Relaxed structures: P-3m1 Mg3Sb2(0001) on Fm-3m CeO2(111)

3 cells of Mg3Sb2(0001) on 4 of CeO2(111), with [01-10] along [10-1]; the film is strained by −2.9% and −2.9% in the plane and +1.8% along its normal. The learned potential PET-MAD placed the film on the substrate, for up to three pairs of terminations. DFT then relaxed up to 6 Å on each side of the interface, with the rest of the substrate held and the rest of the film rigid, and the same atoms of each slab alone.

The interface (24 Ce, 36 Mg, 48 O and 24 Sb atoms), relaxed in r2SCAN+rVV10:
132
Lattice="7.6681 0 0 -3.8341 6.6408 0 0 0 60.48" pbc="T T F"
O 0.004 0.002 6.925
O 3.838 0.002 6.925
O -1.913 3.322 6.925
O 1.921 3.322 6.925
Ce 1.919 1.106 7.68
Ce 5.753 1.106 7.68
Ce 0.002 4.427 7.68
Ce 3.836 4.427 7.68
O 0.002 2.215 8.479
O 3.836 2.215 8.479
O -1.915 5.535 8.479
O 1.919 5.535 8.479
O 1.918 1.107 10
O 5.752 1.107 10
O 0.001 4.428 10
O 3.835 4.428 10
Ce -0.002 2.216 10.796
Ce 3.832 2.216 10.796
Ce -1.919 5.536 10.796
Ce 1.915 5.536 10.796
O 0 0 11.57
O 3.834 0 11.57
O -1.917 3.32 11.57
O 1.917 3.32 11.57
O 0 2.214 13.133
O 3.834 2.214 13.133
O -1.917 5.534 13.133
O 1.917 5.534 13.133
Ce 0 0 13.915
Ce 3.834 0 13.915
Ce -1.917 3.32 13.915
Ce 1.917 3.32 13.915
O 1.917 1.107 14.698
O 5.751 1.107 14.698
O 0 4.427 14.698
O 3.834 4.427 14.698
O 0 0 16.263
O 3.834 0 16.263
O -1.917 3.32 16.263
O 1.917 3.32 16.263
Ce 1.917 1.107 17.046
Ce 5.751 1.107 17.046
Ce 0 4.427 17.046
Ce 3.834 4.427 17.046
O 0 2.214 17.828
O 3.834 2.214 17.828
O -1.917 5.534 17.828
O 1.917 5.534 17.828
O 1.904 1.116 19.41
O 5.765 1.113 19.41
O -0.002 4.411 19.41
O 3.834 4.427 19.407
Ce 0 2.213 20.166
Ce 3.829 2.201 20.165
Ce -1.904 5.536 20.165
Ce 1.908 5.544 20.165
O 3.834 0 20.945
O 1.922 3.338 21.016
O 5.733 3.317 21.015
O -3.823 6.627 21.015
O 3.797 2.116 22.552
O -0.001 2.213 22.559
O -1.816 5.552 22.552
O 1.849 5.613 22.553
Ce 3.833 0 23.328
Ce -1.931 3.344 23.255
Ce 1.943 3.32 23.255
Ce 3.82 6.617 23.255
O 3.834 4.427 23.779
O 1.834 0.971 24.345
O 5.674 1.245 24.344
O 0.155 4.423 24.344
Mg 1.54 0.445 26.218
Mg 5.366 1.759 26.218
Mg 0.754 4.433 26.218
Sb 3.833 4.43 26.859
Sb 3.832 0.001 27.707
Sb -0.002 2.214 27.727
Mg 2.695 2.47 28.94
Mg -1.56 4.424 28.952
Mg 2.698 6.401 28.95
Sb 5.097 2.215 30.794
Sb 1.278 4.425 30.795
Sb -2.566 6.627 30.793
Mg -0.008 2.209 31.841
Mg 3.826 4.423 31.841
Mg -0.008 6.636 31.841
Mg 5.103 2.207 33.725
Mg 1.269 4.42 33.725
Mg -2.565 6.634 33.725
Sb -0.009 2.209 34.785
Sb 3.825 4.422 34.785
Sb -0.009 6.636 34.785
Mg 2.549 2.208 36.451
Mg -1.285 4.422 36.451
Mg 2.549 6.635 36.451
Sb 5.104 2.209 38.114
Sb 1.27 4.422 38.114
Sb -2.564 6.636 38.114
Mg -0.008 2.209 39.175
Mg 3.826 4.423 39.175
Mg -0.008 6.636 39.175
Mg 5.103 2.207 41.059
Mg 1.269 4.42 41.059
Mg -2.565 6.634 41.059
Sb -0.009 2.209 42.119
Sb 3.825 4.422 42.119
Sb -0.009 6.636 42.119
Mg 2.549 2.208 43.786
Mg -1.285 4.422 43.786
Mg 2.549 6.635 43.786
Sb 5.104 2.209 45.448
Sb 1.27 4.422 45.448
Sb -2.564 6.636 45.448
Mg -0.008 2.209 46.51
Mg 3.826 4.423 46.51
Mg -0.008 6.636 46.51
Mg 5.103 2.207 48.394
Mg 1.269 4.42 48.394
Mg -2.565 6.634 48.394
Sb -0.008 2.208 49.455
Sb 3.826 4.421 49.455
Sb -0.009 6.635 49.455
Mg 2.554 2.208 51.075
Mg -1.28 4.421 51.075
Mg 2.554 6.635 51.075
Sb 5.104 2.211 52.802
Sb 1.27 4.425 52.802
Sb -2.564 6.638 52.802
Mg -0.009 2.212 53.663
Mg 3.825 4.426 53.663
Mg -0.009 6.64 53.663

The strained slab of P-3m1 Mg3Sb2(0001) alone (36 Mg and 24 Sb atoms), relaxed in r2SCAN+rVV10:
60
Lattice="7.6681 0 0 -3.8341 6.6408 0 0 0 40.32" pbc="T T F"
Mg 5.098 2.21 6.617
Mg 1.264 4.424 6.617
Mg -2.571 6.637 6.617
Sb -0.014 2.21 7.446
Sb 3.82 4.423 7.446
Sb -0.014 6.637 7.446
Mg 2.545 2.208 9.176
Mg -1.289 4.422 9.176
Mg 2.545 6.636 9.176
Sb 5.102 2.208 10.827
Sb 1.268 4.422 10.827
Sb -2.567 6.635 10.827
Mg -0.01 2.209 11.884
Mg 3.824 4.422 11.884
Mg -0.01 6.636 11.884
Mg 5.101 2.206 13.768
Mg 1.267 4.42 13.768
Mg -2.567 6.634 13.768
Sb -0.011 2.208 14.828
Sb 3.823 4.422 14.828
Sb -0.011 6.636 14.828
Mg 2.547 2.208 16.494
Mg -1.287 4.421 16.494
Mg 2.547 6.635 16.494
Sb 5.102 2.208 18.157
Sb 1.268 4.422 18.157
Sb -2.566 6.635 18.157
Mg -0.01 2.209 19.219
Mg 3.824 4.422 19.219
Mg -0.01 6.636 19.219
Mg 5.101 2.206 21.102
Mg 1.267 4.42 21.102
Mg -2.567 6.634 21.102
Sb -0.011 2.208 22.163
Sb 3.823 4.422 22.163
Sb -0.011 6.636 22.163
Mg 2.547 2.208 23.829
Mg -1.287 4.421 23.829
Mg 2.547 6.635 23.829
Sb 5.102 2.208 25.491
Sb 1.268 4.422 25.491
Sb -2.566 6.635 25.491
Mg -0.01 2.209 26.553
Mg 3.824 4.422 26.553
Mg -0.01 6.636 26.553
Mg 5.101 2.206 28.437
Mg 1.267 4.42 28.437
Mg -2.567 6.634 28.437
Sb -0.01 2.207 29.499
Sb 3.824 4.421 29.499
Sb -0.01 6.635 29.499
Mg 2.552 2.208 31.119
Mg -1.282 4.421 31.119
Mg 2.552 6.635 31.119
Sb 5.102 2.211 32.845
Sb 1.268 4.424 32.845
Sb -2.566 6.638 32.845
Mg -0.011 2.212 33.706
Mg 3.823 4.426 33.706
Mg -0.011 6.639 33.706
